Relaxed structures from a DFT study of interstitial H in amorphous In-Ga-Zn oxide (In:Ga:Zn = 1:3:2)

They can include metastable forms and reference structures, such as a clean host or a free molecule. Learned potentials proposed many of the starting structures, and made any amorphous part.

A periodic cell (Ga36HIn12O96Zn24, charge -1), relaxed in r2SCAN:
169
Lattice="12.8947 0 0 0 12.8947 0 0 0 12.8947" pbc="T T T"
O 9.404 10.78 0.003
O 11.684 0.215 0.104
O 6.654 10.111 0.125
Ga 10.597 4.5 0.22
O 9.659 2.903 0.262
O 11.22 8.416 0.288
O 6.412 12.812 0.408
O 6.29 6.929 0.496
O 3.252 7.428 0.594
O 7.04 2.966 0.782
Zn 3.455 3.155 0.75
Ga 0.693 4.928 0.827
O 12.179 3.748 0.93
In 5.095 8.549 1.029
O 0.921 9.696 1.234
O 4.167 10.432 1.177
Zn 2.312 11.175 1.227
Ga 7.726 11.575 1.188
Ga 6.202 1.406 1.429
In 6.696 5.01 1.412
Ga 10.105 9.68 1.401
O 9.019 0.127 1.475
O 10.265 5.747 1.535
O 0.289 6.594 1.535
O 2.199 4.351 1.664
Ga 11.465 7.127 1.71
Zn 1.821 7.914 1.743
Ga 10.79 12.595 1.654
O 0.864 1.544 1.907
O 4.527 1.989 1.985
Zn 8.863 2.033 2.036
O 11.345 10.898 2.051
O 8.49 10.038 2.199
In 12.161 2.554 2.83
O 5.093 4.635 2.779
O 10.879 8.402 2.881
Zn 4.663 11.457 2.896
O 6.543 11.798 2.929
O 2.845 12.201 2.86
O 7.175 1.623 3.025
O 4.784 7.81 3.014
O 7.899 5.426 3.056
O 11.236 0.614 3.2
Zn 2.235 1.11 3.192
Ga 9.668 5.021 3.187
O 10.027 3.18 3.283
In 12.649 9.778 3.261
Ga 1.895 4.303 3.464
Ga 4.683 2.969 3.567
Ga 4.46 6.138 3.644
O 1.375 8.5 3.568
O 0.088 4.298 3.734
Ga 7.646 10.36 3.791
H 6.479 9.324 3.894
O 2.848 2.847 4.032
O 2.66 5.882 3.983
O 0.627 11.475 4.162
O 10.79 5.955 4.302
Ga 7.267 0.347 4.353
O 8.581 11.916 4.405
Ga 12.405 0.005 4.504
O 0.291 1.631 4.613
Zn 4.702 8.827 4.676
O 4.071 10.681 4.687
Zn 7.194 5.707 4.849
Ga 1.807 7.316 4.875
Ga 2.404 11.5 4.862
In 10.307 7.882 5.043
O 5.432 2.433 5.105
O 11.523 9.652 5.179
Zn 9.441 2.837 5.329
Ga 12.217 5.04 5.292
O 5.333 5.96 5.277
O 8.761 9.456 5.266
O 2.656 0.344 5.516
O 0.4 6.574 5.747
In 9.953 11.134 5.675
O 6.068 12.581 5.743
O 8.096 1.47 5.766
O 8.24 4.339 5.752
O 8.327 6.984 5.791
O 3.318 7.86 5.773
O 11.685 12.236 6.096
Zn 6.824 3.138 6.236
O 10.831 3.983 6.177
In 1.398 2.112 6.267
O 5.909 9.082 6.264
Zn 5.266 10.899 6.35
In 4.403 1.078 6.367
Ga 7.59 8.513 6.446
Zn 12.774 10.373 6.463
O 1.758 10.528 6.458
O 0.427 4.037 6.613
Ga 4.326 6.629 6.717
Zn 9.428 5.554 6.841
O 10.814 7.056 6.942
O 3.164 2.588 7.123
In 7.367 0.222 7.431
Zn 1.14 5.691 7.42
O 3.082 5.486 7.461
O 9.242 11.858 7.528
Ga 11.769 3.167 7.613
O 12.855 1.599 7.732
Zn 11.174 0.216 7.787
O 10.298 1.936 8.012
O 6.404 3.779 7.994
Ga 2.618 10.075 8.016
O 4.173 11.032 7.964
O 5.446 1.04 8.108
O 5.482 6.901 8.106
O 8.405 8.876 8.105
O 12.357 9.509 8.206
Ga 3.212 3.913 8.349
Ga 11.879 7.677 8.283
Zn 6.763 5.512 8.65
O 6.784 11.341 8.581
O 2.977 8.404 8.656
Ga 8.463 10.648 8.707
O 8.701 5.943 8.769
O 0.406 6.671 8.887
O 7.714 1.349 9.112
O 11.642 4.294 9.052
Ga 6.14 2.382 9.191
O 1.746 3.639 9.434
Ga 8.966 7.691 9.407
O 11.943 12.293 9.405
Ga 4.558 7.731 9.513
Ga 5.253 10.77 9.455
Zn 0.261 1.046 9.591
Ga 9.355 1.887 9.569
O 1.731 10.72 9.602
Ga 12.775 10.653 9.606
O 4.35 3.337 9.727
O 10.752 7.616 9.769
O 2.102 0.616 9.888
Zn 10.059 4.989 9.879
Zn 1.719 7.622 9.979
O 5.525 9.112 10.171
O 9.169 10.486 10.321
Zn 2.774 2.302 10.524
O 6.115 5.838 10.53
O 9.19 3.421 10.564
In 0.168 4.291 10.563
O 3.404 6.696 10.575
Ga 2.582 11.993 10.751
O 9.84 0.762 10.922
O 4.397 11.658 10.872
O 6.473 2.944 11.017
Ga 5.224 4.309 11.06
O 8.242 7.866 11.099
O 12.684 2.207 11.208
O 12.163 10.5 11.347
Zn 11.659 7.259 11.419
In 10.505 11.785 11.354
O 0.541 8.047 11.474
O 11.251 5.336 11.593
Ga 7.202 6.58 11.825
Zn 8.058 9.717 11.757
Ga 8.025 3.308 12.04
O 1.392 5.234 12.044
Zn 10.941 1.829 12.083
Ga 3.096 6.073 12.265
O 2.633 2.059 12.372
O 1.81 12.03 12.44
O 4.334 4.668 12.604
O 8.086 5.125 12.577
Ga 12.88 9.383 12.593
Zn 5.205 11.406 12.609
In 0.877 1.028 12.804

A periodic cell (Ga36HIn12O96Zn24, charge -1), relaxed in HSE06:
169
Lattice="12.8947 0 0 0 12.8947 0 0 0 12.8947" pbc="T T T"
O 9.429 10.773 0.003
O 11.689 0.212 0.115
O 6.669 10.121 0.135
Ga 10.615 4.495 0.229
O 9.666 2.913 0.254
O 11.217 8.421 0.293
O 6.413 12.816 0.422
O 6.28 6.931 0.502
O 3.249 7.419 0.595
Zn 3.453 3.158 0.743
O 7.062 2.971 0.797
Ga 0.694 4.929 0.825
O 12.187 3.749 0.94
In 5.08 8.533 1.044
O 0.912 9.695 1.224
O 4.174 10.415 1.173
Zn 2.318 11.167 1.226
Ga 7.718 11.575 1.201
Ga 6.212 1.413 1.431
In 6.721 5.02 1.421
Ga 10.117 9.688 1.408
O 9.026 0.119 1.477
O 10.275 5.743 1.536
O 0.276 6.589 1.525
O 2.19 4.347 1.661
Ga 11.461 7.133 1.703
Zn 1.799 7.913 1.724
Ga 10.793 12.589 1.657
O 0.86 1.541 1.907
O 4.547 2.009 1.974
Zn 8.864 2.031 2.034
O 11.351 10.898 2.07
O 8.504 10.045 2.196
In 12.171 2.547 2.829
O 5.114 4.646 2.773
O 10.893 8.399 2.883
Zn 4.663 11.432 2.9
O 6.547 11.781 2.93
O 2.847 12.196 2.866
O 7.18 1.604 3.029
O 4.789 7.81 3.022
O 7.916 5.435 3.05
O 11.249 0.619 3.194
Zn 2.224 1.104 3.201
Ga 9.68 5.021 3.188
O 10.035 3.183 3.281
In 12.652 9.778 3.269
Ga 1.897 4.294 3.458
Ga 4.691 2.981 3.554
Ga 4.461 6.137 3.641
O 1.357 8.486 3.561
O 0.094 4.272 3.745
Ga 7.656 10.355 3.784
H 6.514 9.292 3.885
O 2.863 2.848 4.011
O 2.664 5.874 3.965
O 0.628 11.47 4.169
O 10.788 5.952 4.312
Ga 7.272 0.342 4.363
O 8.575 11.906 4.419
Ga 12.405 12.893 4.498
O 0.315 1.61 4.608
Zn 4.692 8.817 4.697
O 4.063 10.672 4.69
Zn 7.203 5.723 4.842
Ga 1.804 7.3 4.856
Ga 2.408 11.509 4.866
In 10.319 7.887 5.039
O 5.428 2.458 5.101
O 11.525 9.659 5.174
Zn 9.433 2.849 5.328
Ga 12.217 5.026 5.292
O 5.332 5.955 5.27
O 8.784 9.452 5.265
O 2.669 0.346 5.524
O 8.236 4.347 5.744
O 0.407 6.548 5.728
In 9.949 11.131 5.68
O 6.063 12.593 5.741
O 8.093 1.469 5.774
O 8.33 6.995 5.789
O 3.311 7.827 5.765
O 11.666 12.243 6.082
Zn 6.828 3.143 6.244
O 10.83 3.988 6.191
O 5.931 9.1 6.25
In 4.405 1.106 6.349
In 1.382 2.099 6.277
Zn 5.26 10.907 6.347
Ga 7.606 8.526 6.441
Zn 12.774 10.382 6.46
O 1.757 10.546 6.464
O 0.418 4.024 6.618
Ga 4.315 6.595 6.711
Zn 9.428 5.571 6.832
O 10.815 7.084 6.933
O 3.142 2.579 7.12
In 7.358 0.223 7.429
Zn 1.131 5.692 7.414
O 3.073 5.462 7.463
O 9.224 11.847 7.519
Ga 11.767 3.172 7.626
O 12.85 1.603 7.734
Zn 11.178 0.221 7.782
O 10.305 1.937 8.035
O 6.435 3.783 8.009
Ga 2.611 10.099 8.021
O 4.173 11.036 7.966
O 5.458 1.072 8.076
O 5.453 6.893 8.105
O 8.394 8.881 8.113
O 12.35 9.532 8.206
Ga 11.867 7.705 8.279
Ga 3.196 3.894 8.354
O 2.96 8.426 8.648
O 6.779 11.354 8.588
Zn 6.76 5.526 8.659
Ga 8.45 10.652 8.709
O 8.709 5.947 8.774
O 0.397 6.706 8.854
O 7.71 1.334 9.114
O 11.659 4.286 9.074
Ga 6.152 2.387 9.19
Ga 8.963 7.692 9.41
O 11.949 12.297 9.396
O 1.749 3.632 9.457
Ga 4.531 7.75 9.492
Ga 5.248 10.778 9.454
Zn 0.27 1.035 9.591
Ga 9.346 1.871 9.578
O 1.727 10.733 9.607
Ga 12.774 10.664 9.606
O 4.355 3.331 9.717
O 10.746 7.639 9.766
O 2.109 0.61 9.895
Zn 10.059 4.967 9.882
Zn 1.705 7.628 9.967
O 5.505 9.118 10.153
O 9.155 10.504 10.322
Zn 2.79 2.288 10.531
O 6.111 5.831 10.535
O 9.178 3.407 10.566
In 0.169 4.247 10.589
O 3.392 6.726 10.574
Ga 2.584 11.994 10.761
O 9.851 0.746 10.919
O 4.397 11.656 10.876
O 6.471 2.942 11.024
Ga 5.223 4.305 11.052
O 8.227 7.864 11.095
O 12.686 2.191 11.223
O 12.164 10.514 11.345
Zn 11.664 7.246 11.404
In 10.498 11.774 11.355
O 0.528 8.059 11.468
O 11.254 5.327 11.599
Ga 7.183 6.587 11.826
Zn 8.074 9.715 11.771
Ga 8.022 3.32 12.044
O 1.377 5.238 12.039
Zn 10.934 1.808 12.092
Ga 3.087 6.078 12.25
O 2.617 2.059 12.377
O 1.819 12.042 12.448
O 4.306 4.667 12.572
O 8.062 5.133 12.578
Ga 12.864 9.385 12.588
Zn 5.22 11.402 12.609
In 0.879 1.024 12.814

A periodic cell (Ga36HIn12O96Zn24, charge -1), relaxed in r2SCAN:
169
Lattice="12.8947 0 0 0 12.8947 0 0 0 12.8947" pbc="T T T"
O 11.76 0.248 0.025
Ga 10.684 4.492 0.229
O 9.677 2.94 0.276
O 11.274 8.41 0.262
O 6.329 7.056 0.575
O 3.276 7.517 0.591
O 6.434 12.731 0.719
O 7.008 2.982 0.785
Zn 3.522 3.228 0.78
Ga 8.003 11.592 0.827
O 12.242 3.738 0.949
Ga 0.755 4.928 0.854
O 4.212 10.479 1.131
O 0.96 9.689 1.246
Zn 2.36 11.169 1.221
O 9.133 0.167 1.315
In 5.153 8.618 1.308
Ga 10.206 9.691 1.339
In 6.629 5.04 1.417
Ga 6.237 1.44 1.536
O 10.294 5.75 1.516
O 0.327 6.595 1.542
Ga 10.895 12.61 1.57
O 2.251 4.379 1.738
Ga 11.505 7.123 1.702
Zn 1.873 7.917 1.785
O 0.876 1.545 1.927
O 4.508 1.973 2.026
O 11.42 10.917 2.011
Zn 8.938 2.012 2.054
O 8.583 10.18 2.088
O 10.898 8.424 2.838
In 12.169 2.561 2.86
O 5.11 4.554 2.886
O 2.816 12.146 2.896
Zn 2.406 1.095 2.98
O 7.895 5.441 3.039
Zn 4.71 11.434 2.996
O 7.291 1.675 3.058
O 4.529 7.63 3.062
O 6.004 9.828 3.107
O 11.225 0.609 3.15
Ga 9.667 5.033 3.16
O 10.046 3.198 3.307
In 12.673 9.795 3.267
Ga 1.882 4.244 3.521
H 5.71 12.691 3.456
Ga 4.674 2.892 3.649
O 1.349 8.464 3.598
O 0.077 4.319 3.733
Ga 7.654 10.268 3.654
Ga 4.408 6.005 3.787
O 2.828 2.761 4.066
O 2.632 5.749 4.213
O 0.581 11.489 4.231
O 10.795 5.974 4.274
O 8.205 11.942 4.292
Ga 12.373 0.04 4.501
Ga 7 0.538 4.52
Zn 4.671 8.871 4.54
O 0.126 1.703 4.704
Zn 7.196 5.683 4.836
O 3.963 10.691 4.807
Ga 1.81 7.306 4.925
Ga 2.345 11.535 4.938
In 10.325 7.899 5.01
O 5.492 2.213 5.113
O 8.673 9.457 5.064
O 11.415 9.725 5.145
Zn 9.414 2.844 5.347
Ga 12.211 5.062 5.291
O 5.353 5.89 5.371
In 9.771 11.259 5.498
O 2.603 0.336 5.673
O 8.369 6.983 5.726
O 8.199 4.323 5.782
O 0.362 6.609 5.787
O 3.324 7.883 5.789
O 8.061 1.475 5.858
O 5.977 9.109 6.039
O 11.525 12.271 6.029
O 6.016 12.566 5.993
In 1.426 2.127 6.236
O 10.817 4.027 6.189
Zn 6.792 3.128 6.302
Ga 7.598 8.488 6.377
Zn 5.208 10.84 6.36
Zn 12.676 10.383 6.454
O 1.671 10.552 6.54
In 4.357 1.007 6.551
O 0.434 4.049 6.595
Ga 4.328 6.673 6.748
Zn 9.439 5.55 6.821
O 10.785 7.104 6.935
O 3.204 2.667 7.089
Zn 1.157 5.681 7.419
O 9.139 11.827 7.42
O 3.097 5.54 7.532
In 7.318 0.207 7.583
Ga 11.794 3.188 7.6
Zn 11.231 0.253 7.745
O 12.88 1.609 7.722
O 10.327 1.951 8.005
O 6.251 3.829 7.994
O 8.387 8.855 8.037
Ga 2.627 10.067 8.033
O 4.219 10.98 8.024
O 5.523 6.992 8.093
O 12.359 9.486 8.214
O 5.377 1.036 8.314
Ga 11.898 7.653 8.269
Ga 3.238 3.943 8.371
Zn 6.736 5.544 8.642
O 8.681 5.91 8.72
O 2.998 8.398 8.68
Ga 8.508 10.616 8.66
O 6.861 11.373 8.831
O 0.414 6.645 8.898
O 7.729 1.517 9.086
O 11.658 4.296 9.052
Ga 6.103 2.453 9.246
Ga 8.97 7.654 9.333
O 1.737 3.624 9.408
O 11.987 12.29 9.367
Ga 5.276 10.755 9.546
Zn 0.3 1.101 9.58
Ga 9.389 1.965 9.564
Ga 4.583 7.718 9.556
Ga 12.836 10.641 9.578
O 1.78 10.739 9.622
O 10.746 7.489 9.739
O 4.326 3.415 9.807
O 2.122 0.648 9.938
Zn 10.097 5.039 9.877
Zn 1.746 7.593 9.969
O 5.536 9.09 10.234
O 9.412 10.415 10.176
O 6.096 5.943 10.534
Zn 2.785 2.343 10.559
O 9.235 3.474 10.608
In 0.202 4.336 10.56
O 3.419 6.649 10.575
Ga 2.609 12.014 10.785
O 9.846 0.776 10.881
O 4.421 11.693 10.919
O 6.487 3.043 11.028
O 8.283 7.854 11.041
Ga 5.234 4.407 11.098
O 12.696 2.248 11.199
In 10.647 11.827 11.225
O 12.274 10.51 11.335
Zn 11.671 7.28 11.408
O 0.571 8.024 11.46
O 11.314 5.344 11.608
Zn 8.209 9.728 11.562
Ga 7.167 6.683 11.86
Zn 10.936 1.855 12.055
Ga 8.031 3.376 12.07
O 1.465 5.218 12.076
Ga 3.13 6.145 12.309
O 2.657 2.142 12.416
O 1.844 12.081 12.471
O 7.991 5.183 12.595
Ga 0.069 9.374 12.58
Zn 5.268 11.421 12.636
O 4.426 4.762 12.699
In 0.909 1.082 12.796
O 6.889 10.329 12.761
O 9.588 10.797 12.778

A periodic cell (Ga36HIn12O96Zn24, charge -1), relaxed in HSE06:
169
Lattice="12.8947 0 0 0 12.8947 0 0 0 12.8947" pbc="T T T"
O 11.781 0.245 0.039
Ga 10.686 4.494 0.239
O 9.678 2.953 0.266
O 11.265 8.419 0.266
O 6.312 7.058 0.582
O 3.256 7.481 0.612
O 6.445 12.749 0.729
O 7.025 2.995 0.799
Zn 3.516 3.225 0.776
Ga 8.024 11.62 0.798
Ga 0.746 4.924 0.858
O 12.235 3.74 0.962
O 4.229 10.45 1.112
O 0.947 9.688 1.236
Zn 2.376 11.154 1.214
O 9.155 0.177 1.306
In 5.095 8.574 1.33
Ga 10.211 9.706 1.347
In 6.657 5.049 1.432
Ga 6.247 1.449 1.544
O 10.292 5.751 1.52
O 0.299 6.584 1.537
Ga 10.908 12.607 1.571
O 2.235 4.371 1.736
Ga 11.488 7.133 1.694
Zn 1.825 7.907 1.768
O 0.878 1.548 1.926
O 4.529 1.993 2.017
O 11.416 10.921 2.045
Zn 8.942 2.019 2.051
O 8.578 10.195 2.062
O 10.899 8.426 2.841
In 12.181 2.554 2.862
O 5.126 4.567 2.881
O 2.817 12.134 2.895
Zn 2.383 1.08 3.01
O 7.91 5.452 3.04
Zn 4.713 11.42 3.007
O 11.242 0.617 3.144
O 7.302 1.669 3.063
O 4.533 7.624 3.089
O 6.008 9.818 3.11
Ga 9.677 5.035 3.167
O 10.056 3.204 3.306
In 12.672 9.795 3.277
H 5.717 12.701 3.448
Ga 1.883 4.231 3.517
Ga 4.683 2.902 3.635
O 1.324 8.45 3.595
Ga 7.659 10.27 3.632
O 0.082 4.294 3.747
Ga 4.407 5.996 3.794
O 2.844 2.762 4.049
O 2.631 5.739 4.195
O 0.583 11.482 4.242
O 10.795 5.973 4.285
O 8.214 11.933 4.291
Ga 12.372 0.03 4.497
Ga 7.022 0.531 4.521
Zn 4.685 8.867 4.565
O 0.162 1.677 4.693
Zn 7.203 5.7 4.836
O 3.959 10.684 4.815
Ga 1.809 7.291 4.909
Ga 2.349 11.537 4.949
In 10.331 7.901 5.004
O 8.681 9.458 5.042
O 5.49 2.247 5.112
O 11.412 9.726 5.142
Zn 9.41 2.855 5.345
Ga 12.212 5.049 5.293
O 5.353 5.882 5.373
In 9.764 11.25 5.499
O 2.616 0.341 5.669
O 8.373 7.001 5.722
O 8.202 4.334 5.771
O 0.369 6.585 5.769
O 3.32 7.851 5.782
O 8.061 1.476 5.864
O 5.996 9.126 6.049
O 11.503 12.278 6.014
O 6.015 12.581 5.983
O 10.818 4.031 6.203
In 1.41 2.111 6.253
Zn 6.803 3.135 6.307
Ga 7.616 8.509 6.369
Zn 12.677 10.385 6.45
Zn 5.206 10.853 6.363
In 4.365 1.039 6.519
O 1.671 10.568 6.548
O 0.424 4.034 6.605
Ga 4.314 6.643 6.748
Zn 9.439 5.566 6.813
O 10.785 7.132 6.925
O 3.178 2.654 7.094
Zn 1.144 5.683 7.415
O 9.115 11.815 7.4
O 3.083 5.515 7.53
In 7.306 0.204 7.578
Ga 11.79 3.193 7.616
Zn 11.236 0.261 7.738
O 12.873 1.612 7.727
O 10.332 1.953 8.032
O 6.309 3.822 8.017
O 8.384 8.859 8.041
Ga 2.626 10.084 8.038
O 4.222 10.975 8.03
O 5.489 6.972 8.103
O 12.352 9.51 8.212
O 5.387 1.063 8.273
Ga 11.883 7.684 8.265
Ga 3.214 3.926 8.378
Zn 6.734 5.552 8.659
O 8.69 5.915 8.723
O 2.976 8.41 8.67
Ga 8.502 10.621 8.658
O 6.856 11.371 8.823
O 0.4 6.681 8.865
O 7.725 1.472 9.107
O 11.673 4.291 9.075
Ga 6.12 2.446 9.248
Ga 8.968 7.653 9.334
O 1.736 3.617 9.437
O 11.992 12.296 9.361
Ga 4.548 7.735 9.539
Ga 5.276 10.758 9.549
Zn 0.308 1.089 9.584
Ga 9.377 1.945 9.578
O 1.779 10.749 9.624
Ga 12.84 10.653 9.575
O 10.741 7.521 9.737
O 4.333 3.409 9.791
O 2.127 0.64 9.943
Zn 10.091 5.013 9.879
Zn 1.726 7.594 9.96
O 5.508 9.09 10.223
O 9.429 10.44 10.158
O 6.093 5.926 10.547
Zn 2.803 2.326 10.564
O 9.207 3.462 10.602
In 0.196 4.286 10.591
O 3.401 6.678 10.581
Ga 2.617 12.013 10.79
O 9.865 0.768 10.889
O 4.424 11.695 10.919
O 6.477 3.028 11.04
O 8.266 7.852 11.035
Ga 5.231 4.393 11.092
O 12.7 2.23 11.216
In 10.66 11.827 11.217
O 12.286 10.524 11.33
Zn 11.676 7.262 11.394
O 0.557 8.029 11.461
O 11.308 5.333 11.613
Zn 8.267 9.727 11.556
Ga 7.146 6.691 11.864
Zn 10.937 1.838 12.077
Ga 8.022 3.387 12.074
O 1.439 5.219 12.076
Ga 3.113 6.136 12.297
O 2.645 2.14 12.418
O 1.86 12.087 12.476
O 7.972 5.192 12.598
Ga 0.05 9.375 12.576
Zn 5.293 11.425 12.635
O 4.391 4.753 12.666
O 6.948 10.41 12.689
In 0.92 1.072 12.808
O 9.635 10.809 12.779
